Relaxed structures from a DFT study of an O vacancy near the interface of HfO2/SiO2 on Si(001)

They can include metastable forms and reference structures, such as a clean host or a free molecule. Learned potentials proposed many of the starting structures, and made any amorphous part.

A periodic cell (H8Hf66O259Si244, charge -1, net moment 1 μB), relaxed in HSE06:
577
Lattice="10.8885 10.8885 0 -10.8885 10.8885 0 1.0762 -0.3654 37.9438" pbc="T T T"
O -8.043 13.605 0.148
O 2.846 13.604 0.148
O -2.576 8.103 0.201
O -2.576 18.991 0.203
Si -1.433 9.255 0.265
Si -6.865 14.727 0.293
Si 4.024 14.726 0.292
Si -1.433 20.143 0.266
Si 1.588 1.718 0.422
Si 1.997 7.042 0.374
Si -6.797 9.379 0.424
Si 4.095 9.378 0.429
Si 1.589 12.606 0.421
Si 1.995 17.93 0.374
Si -3.694 6.964 0.496
Si -3.693 17.852 0.498
Si -1.722 3.562 0.619
Si -3.392 12.674 0.581
Si 7.497 12.673 0.581
Si -1.723 14.45 0.62
Si 0.234 8.135 1.545
Si 0.233 19.023 1.547
Si -8.071 10.931 1.621
Si 2.817 10.93 1.623
Si 3.014 5.449 1.717
Si -5.267 8.182 1.74
Si 5.624 8.181 1.746
Si -2.419 10.891 1.713
Si 8.471 10.891 1.715
Si -5.228 13.656 1.662
Si 5.661 13.655 1.662
Si 3.014 16.338 1.715
Si -2.59 5.375 1.799
Si -2.59 16.263 1.801
Si 0.091 2.751 1.853
Si 0.09 13.639 1.852
Si -1.114 6.783 2.991
Si -9.374 9.524 2.995
Si 1.514 9.522 2.996
Si -3.871 9.56 3.04
Si 7.021 9.56 3.045
Si -6.632 12.255 2.977
Si 4.258 12.255 2.978
Si -1.114 17.671 2.994
Si 1.546 4.148 3.065
Si -6.561 6.791 3.12
Si 4.328 6.79 3.124
Si 1.546 15.036 3.063
Si -1.117 1.281 3.188
Si -3.977 4.098 3.155
Si -1.119 12.17 3.187
Si -3.979 14.986 3.156
Si -2.554 2.697 4.43
Si 0.197 5.477 4.434
Si -7.992 8.179 4.379
Si -2.501 8.152 4.358
Si 2.896 8.178 4.381
Si -5.274 10.903 4.378
Si 5.615 10.903 4.38
Si -7.976 13.616 4.372
Si -2.556 13.585 4.43
Si 2.911 13.617 4.37
Si 0.198 16.365 4.435
Si -2.498 19.041 4.366
Si -5.263 5.457 4.527
Si 5.627 5.455 4.532
Si -10.647 10.824 4.49
Si 0.238 10.823 4.488
Si -1.172 4.08 5.765
Si 4.233 4.069 5.795
Si -3.848 6.825 5.79
Si 1.549 6.834 5.773
Si 7.041 6.824 5.796
Si -6.621 9.533 5.753
Si -1.177 9.486 5.782
Si 4.269 9.532 5.753
Si -9.299 12.249 5.779
Si -3.926 12.241 5.771
Si 1.587 12.248 5.775
Si 6.966 12.241 5.772
Si -1.174 14.969 5.764
Si 4.234 14.96 5.791
Si 1.551 17.724 5.771
Si -1.169 20.374 5.788
Si 0.195 2.715 7.123
Si -2.519 5.437 7.15
Si 2.889 5.458 7.126
Si 0.178 8.148 7.148
Si -5.242 8.181 7.123
Si 5.644 8.179 7.128
Si -2.547 10.875 7.104
Si 2.93 10.896 7.146
Si 8.344 10.873 7.104
Si -5.272 13.605 7.131
Si 0.194 13.603 7.118
Si 5.616 13.607 7.126
Si 2.892 16.349 7.122
Si -7.955 10.895 7.151
Si -2.514 16.326 7.155
Si 0.188 19.035 7.156
Si -1.19 1.347 8.463
Si -3.909 4.069 8.482
Si 1.541 4.101 8.482
Si -6.607 6.799 8.47
Si -1.172 6.797 8.52
Si 4.272 6.798 8.474
Si -9.337 9.519 8.486
Si -3.887 9.541 8.493
Si 1.539 9.521 8.475
Si 7.01 9.534 8.491
Si -1.196 12.242 8.461
Si -6.598 12.257 8.517
Si 4.293 12.257 8.508
Si -3.91 14.96 8.483
Si 1.54 14.991 8.473
Si -1.166 17.687 8.527
Si 2.929 2.768 9.836
Si 5.626 5.435 9.844
Si -7.947 8.169 9.834
Si 2.916 8.172 9.824
Si 11.032 10.849 9.819
Si 0.147 10.865 9.813
Si 5.668 10.9 9.849
Si -2.558 13.591 9.841
Si 8.321 13.576 9.837
Si 2.933 13.664 9.821
Si 5.628 16.322 9.845
Si 0.179 5.429 9.865
Si -2.545 8.171 9.865
Si 8.346 8.167 9.873
Si -5.219 10.907 9.867
Si 0.194 16.319 9.866
Si 1.533 1.359 11.067
Si 1.538 12.265 11.058
Si -1.228 4.065 11.173
Si -3.925 6.808 11.202
Si 1.554 6.812 11.186
Si 6.953 6.806 11.202
Si -6.565 9.525 11.19
Si -1.207 9.537 11.248
Si 4.317 9.518 11.157
Si -1.23 14.98 11.179
Si 1.577 17.7 11.184
Si 4.295 4.098 11.258
Si 9.689 9.523 11.264
Si 7.015 12.214 11.27
Si -3.886 12.252 11.277
Si 4.299 14.98 11.256
Si 0.124 2.621 12.42
Si -7.965 10.944 12.408
Si 2.946 10.963 12.374
Si 0.154 13.552 12.411
Si -2.573 5.45 12.546
Si 2.925 5.505 12.575
Si -5.229 8.173 12.618
Si 0.199 8.17 12.553
Si 5.621 8.167 12.592
Si 5.659 13.594 12.63
Si -2.563 16.368 12.561
Si 2.947 16.398 12.583
Si 0.204 19.017 12.553
Si 8.273 10.793 12.701
Si -2.577 10.854 12.681
Si -5.224 13.63 12.66
Si 1.498 4.021 13.661
Si 1.646 9.6 13.722
Si 1.498 14.949 13.695
Si -9.284 9.578 13.755
Si -1.177 6.806 13.896
Si -6.634 12.194 13.896
Si -1.124 12.226 13.906
Si 4.265 12.179 13.905
Si 9.741 12.16 13.915
Si -1.239 17.765 13.93
Si 4.215 6.904 14.012
Si 6.992 14.995 13.993
Si -3.89 15.062 14.019
Si 4.229 17.806 14.036
Si 6.982 9.342 14.146
Si -3.903 9.476 14.13
Si 2.583 2.495 15.021
Si 0.025 5.163 15.023
Si 2.608 13.41 15.032
Si -0.002 16.121 15.025
Si 0.544 11.082 15.135
Si 0.488 0.147 15.184
Si -2.18 2.95 15.15
Si 5.942 5.931 15.233
Si -7.635 8.779 15.208
Si 3.267 8.767 15.185
Si -5.813 10.4 15.203
Si 5.104 10.361 15.186
Si -2.177 13.888 15.162
Si -5.045 5.756 15.283
Si -2.661 7.836 15.435
Si 8.951 8.629 15.396
O 1.517 1.387 15.545
O -1.071 4.073 15.631
O 1.547 12.291 15.574
O -1.06 14.996 15.647
O -3.839 6.756 15.739
H 0.808 5.787 16.112
H 0.806 16.721 16.112
O 3.041 3.317 16.351
O 3.051 14.209 16.38
O 0.31 10.265 16.544
O -2.701 13.1 16.5
O 8.159 13.093 16.498
H -5.527 10.829 16.603
H 5.353 10.8 16.591
O 5.339 5.631 16.744
O 2.484 8.664 16.662
O 5.134 16.269 16.702
O 2.513 19.562 16.703
O 0.382 21.233 16.677
O -1.989 8.086 16.927
O -1.997 18.945 16.998
Si 1.284 9.375 17.505
Si 1.339 20.287 17.579
Si 2.624 3.427 17.903
Si 2.599 14.269 17.926
O 6.499 14.445 17.935
O -4.392 14.484 17.86
O -0.842 5.928 17.983
Si -3.014 13.645 17.985
Si 7.885 13.615 17.997
O -0.786 16.836 18.024
O 1.101 4.019 18.062
Si 5.382 4.741 18.075
O 1.087 14.874 18.076
Si 5.325 15.535 18.113
Si -1.099 7.516 18.166
O 0.331 8.265 18.195
Si -1.065 18.422 18.208
O 0.37 19.181 18.26
O -1.632 3.48 18.472
O 3.868 4.304 18.503
O 2.677 12.788 18.545
O -1.654 14.401 18.482
Si -0.363 4.51 18.622
O -8.165 12.858 18.581
O 3.839 15.086 18.611
Si -0.36 15.401 18.641
O -8.829 10.284 18.735
O 1.957 10.266 18.681
O -3.427 12.449 18.972
O 7.502 12.398 18.965
O -4.957 5.588 19.289
O 5.979 5.588 19.319
Si -8.762 11.699 19.519
Si 2.067 11.657 19.5
O -1.865 7.761 19.61
O -1.835 18.641 19.657
O 0.613 1.298 19.887
O 0.571 12.176 19.888
O -4.218 10.119 19.971
O 6.71 10.084 19.984
O -0.162 4.745 20.2
Si 7.576 11.445 20.248
Si -3.354 11.48 20.245
O -0.154 15.608 20.223
O -1.762 11.179 20.441
O 9.172 11.164 20.444
Si -4.506 5.208 20.797
Si -4.5 16.086 20.829
O -7.902 11.544 20.874
O 2.934 11.496 20.852
Si -0.454 1.055 21.046
O -3.063 4.559 21.085
Si -0.492 11.94 21.051
O -3.06 15.439 21.127
Si -1.682 8.002 21.204
Si -1.674 18.886 21.245
Hf -4.88 8.825 21.281
Hf 6.017 8.808 21.292
O 5.282 15.073 21.441
O -4.512 6.68 21.5
O 6.373 6.669 21.533
O -5.611 15.062 21.451
O -0.523 8.96 21.603
O -3.811 12.129 21.644
O 7.11 12.103 21.64
O 3.261 5.789 21.678
O 3.254 16.677 21.675
O -0.539 19.864 21.661
Hf -1.165 4.486 21.808
Hf -1.16 15.37 21.827
O -0.832 2.433 21.894
O -6.719 8.256 21.893
O 4.169 8.256 21.899
O -0.846 13.317 21.907
O -3.029 8.573 22.021
O -1.563 6.593 22.06
O 1.571 7.732 22.148
O 7.857 8.559 22.055
O -1.551 17.477 22.099
O 2.845 3.187 22.194
Si 3.891 4.398 22.21
O 2.855 14.064 22.173
Si 3.89 15.285 22.196
O 1.571 18.63 22.153
O 0.205 0.311 22.329
O 0.158 11.183 22.331
Si 3.029 7.217 22.378
Si 3.028 18.107 22.375
O -5.445 10.273 22.58
O 5.436 10.272 22.573
Hf 3.139 11.95 22.759
Hf -7.744 11.959 22.788
O 0.391 4.829 23.149
Hf 0.705 9.258 23.121
Hf 0.718 20.156 23.141
O 0.396 15.714 23.16
Hf -3.306 6.65 23.313
O -8.269 9.989 23.286
O 2.602 9.988 23.279
Hf -3.304 17.535 23.337
Hf -4.301 11.761 23.528
Hf 6.591 11.754 23.52
O 4.898 12.837 23.565
O -5.99 12.85 23.583
O 1.595 1.85 23.742
O 1.592 12.73 23.717
O -4.413 5.029 23.829
O -4.414 15.913 23.843
Hf -0.441 1.573 23.94
O 3.846 4.632 23.863
O -2.031 4.889 23.942
Hf -0.445 12.453 23.947
O 3.846 15.511 23.852
O -2.476 12.891 24.014
O 8.417 12.899 24.004
O -2.028 15.772 23.969
O 3.358 18.122 24.048
O 3.352 7.238 24.051
O -4.998 7.624 24.053
O 5.887 7.625 24.068
Hf -6.427 9.213 24.124
Hf 4.454 9.215 24.122
Hf 1.847 3.86 24.183
Hf 1.851 14.739 24.18
Hf -0.463 6.057 24.724
O 0.577 7.853 24.656
O -0.242 10.633 24.734
O 10.646 10.641 24.731
Hf -0.457 16.946 24.733
O 0.585 18.742 24.667
O -2.162 7.458 24.778
O -2.156 18.349 24.795
O -4.662 10.177 24.899
O 6.229 10.176 24.894
Hf 5.049 5.941 25.005
Hf -3.381 14.516 25.027
Hf 7.508 14.518 25.016
Hf 5.049 16.826 24.993
O -7.167 11.248 25.081
O 3.72 11.238 25.072
O 0.116 3.089 25.263
O 0.125 13.968 25.263
O 1.374 5.511 25.459
O -4.31 12.586 25.537
O 6.582 12.586 25.524
O 1.382 16.394 25.461
Hf -6.347 13.101 25.717
Hf 4.544 13.093 25.699
O 2.718 3.034 25.901
O 2.721 13.912 25.895
O 5.591 14.914 25.935
Hf 2.159 7.34 26.01
O -7.173 8.797 26.026
O 3.713 8.796 26.026
O -5.298 14.918 25.951
Hf 2.165 18.225 26.013
O -4.188 6.289 26.336
O 6.703 6.288 26.345
O 3.754 6.049 26.515
O -2.274 9.784 26.521
O 8.619 9.786 26.525
O 3.762 16.933 26.512
O -1.102 6.017 26.603
O -1.092 16.905 26.613
Hf -2.584 7.597 26.778
Hf 8.308 7.598 26.79
Hf -0.355 10.447 26.787
Hf 10.537 10.451 26.787
Hf -4.054 10.665 26.757
Hf 6.837 10.664 26.752
O 1.465 0.794 26.861
O -2.899 3.773 26.914
O 1.285 9.14 26.874
Hf -7.86 10.49 26.915
Hf 3.028 10.49 26.912
O 1.463 11.679 26.86
O -2.898 14.66 26.924
O 1.288 20.03 26.876
O -0.952 1.476 27.05
O -0.955 12.362 27.049
Hf 0.94 2.731 27.16
Hf 0.941 13.616 27.162
O 4.697 11.81 27.349
O -6.192 11.81 27.359
O -4.38 8.847 27.567
O 6.51 8.848 27.567
Hf -4.374 4.935 27.9
Hf -4.374 15.822 27.908
O -0.91 7.95 28.02
O -0.91 18.838 28.03
O 1.943 6.92 28.069
O 1.951 17.809 28.069
O -0.5 3.933 28.204
O -3.623 12.044 28.191
O 7.264 12.047 28.183
O -0.497 14.817 28.208
O 2.241 3.805 28.324
O 2.244 14.69 28.322
Hf -2.011 13.402 28.387
Hf 8.876 13.405 28.383
Hf 3.38 5.487 28.497
O -2.86 6.19 28.548
O -5.979 14.589 28.483
O 4.911 14.591 28.476
Hf 3.384 16.373 28.495
O -2.857 17.076 28.556
Hf -0.928 5.876 28.744
Hf -0.926 16.761 28.75
O -5.668 6.417 28.851
O 5.218 6.418 28.852
O -8.109 9.734 28.879
O 2.777 9.734 28.876
O -0.263 10.344 28.869
O 10.628 10.345 28.868
Hf 0.835 8.527 28.976
Hf 0.837 19.414 28.977
Hf -5.291 12.784 29.21
Hf 5.596 12.786 29.202
O 0.923 1.885 29.363
Hf -5.12 8.354 29.394
Hf 5.768 8.356 29.393
O 0.923 12.771 29.362
O -3.588 14.366 29.419
O 7.299 14.369 29.413
O -5.481 10.506 29.66
O 5.405 10.507 29.655
O -7.159 12.414 29.905
O 3.729 12.415 29.899
O 0.177 6.951 30.111
O 0.185 17.836 30.113
Hf 2.357 2.989 30.205
Hf 2.356 13.876 30.204
O -1.617 12.772 30.275
O 9.269 12.773 30.27
O 2.894 5.123 30.38
O -3.511 8.23 30.38
O 7.376 8.232 30.378
O 2.895 16.009 30.378
Hf -7.278 10.385 30.531
Hf 3.609 10.386 30.528
Hf 0.005 11.386 30.584
Hf 10.894 11.388 30.583
O -1.345 4.657 30.764
O -1.344 15.545 30.766
O -6.47 8.502 30.903
O 4.418 8.504 30.902
O 0.905 9.371 30.884
O 0.904 20.259 30.884
O 5.855 13.392 31.247
O -5.033 13.391 31.253
Hf -2.958 14.14 31.407
Hf 7.93 14.141 31.402
O 1.942 0.857 31.607
O 1.944 11.747 31.605
O 1.067 3.699 31.669
O 1.067 14.587 31.669
Si -3.172 8.417 31.945
Si 7.717 8.418 31.944
Si -0.302 4.505 31.977
Si -0.302 15.393 31.979
O 3.514 3.402 32.062
O -3.816 4.931 32.091
Hf 0.275 7.875 32.142
O 3.514 14.288 32.062
O -3.815 15.82 32.094
Hf 0.276 18.763 32.142
O -1.714 7.854 32.194
O -1.713 18.742 32.191
O 2.403 7.226 32.26
O -3.418 9.96 32.329
O 7.472 9.961 32.328
O -1.006 10.992 32.278
O 9.882 10.995 32.276
O 2.404 18.114 32.26
Hf 2.52 5.2 32.462
Si -6.061 13.495 32.517
Si 4.829 13.494 32.514
Hf 2.522 16.088 32.461
O 0.358 5.824 32.616
O -3.066 12.604 32.635
O 7.821 12.605 32.632
O 0.359 16.712 32.618
O -7.679 9.85 32.704
O 3.209 9.851 32.703
O -4.375 7.598 32.762
O 6.515 7.599 32.762
Si -2.472 11.145 32.932
Si 8.416 11.147 32.93
O -6.644 12.016 32.879
O 4.246 12.015 32.875
O 4.736 16.853 32.95
O 4.736 5.967 32.95
Hf -6.828 7.966 32.966
Hf 4.059 7.967 32.965
Si -8.152 11.371 32.997
Si 2.738 11.372 32.995
O -1.105 3.6 33.091
Si -4.506 5.949 33.101
Si 6.383 5.951 33.102
O -1.105 14.488 33.093
O 0.29 8.719 33.935
O -5.464 14.199 33.858
O 5.425 14.197 33.856
O 0.289 19.608 33.935
O 1.913 0.786 34.314
O 1.914 11.676 34.312
O 2.445 5.22 34.42
O 2.445 16.107 34.419
O -3.701 5.845 34.513
O -3.702 16.735 34.515
O -2.621 10.963 34.553
O 8.268 10.965 34.551
Si -0.9 3.44 34.751
O 3.419 7.632 34.819
Si -0.901 14.328 34.753
O 3.419 18.519 34.819
O 0.621 2.883 35.098
O 0.622 13.772 35.099
O -1.63 7.458 35.25
O 3.482 2.522 35.339
O -1.261 4.909 35.302
O -2.094 13.395 35.267
O 3.483 13.41 35.337
O 8.794 13.396 35.266
O -1.262 15.797 35.303
O -1.631 18.346 35.251
Si 2.447 6.469 35.442
Si -0.139 8.138 35.368
Si -5.783 13.674 35.385
Si 5.107 13.674 35.384
Si 2.446 17.356 35.441
Si -0.139 19.026 35.368
Si 1.952 1.946 35.457
Si -2.409 6.059 35.486
O -4.688 12.456 35.515
O 6.201 12.456 35.516
Si 1.953 12.834 35.456
Si -2.409 16.948 35.488
Si -3.077 12.133 35.568
Si 7.813 12.134 35.567
O 0.94 6.991 35.724
O 0.939 17.879 35.722
O -0.093 9.211 36.614
O -5.461 14.671 36.633
O 5.427 14.671 36.631
O -0.093 20.098 36.615
O 1.864 1.244 36.911
O 2.864 5.9 36.904
O 1.866 12.132 36.91
O 2.861 16.787 36.904
O -3.038 5.996 36.978
O -3.038 16.885 36.98
O -2.748 11.678 37.069
O 8.143 11.678 37.068
H -0.173 3.615 37.229
H -5.078 9.586 37.154
H 5.817 9.585 37.161
H -0.176 14.506 37.229
O -6.807 7.886 37.894
O 4.086 7.884 37.897
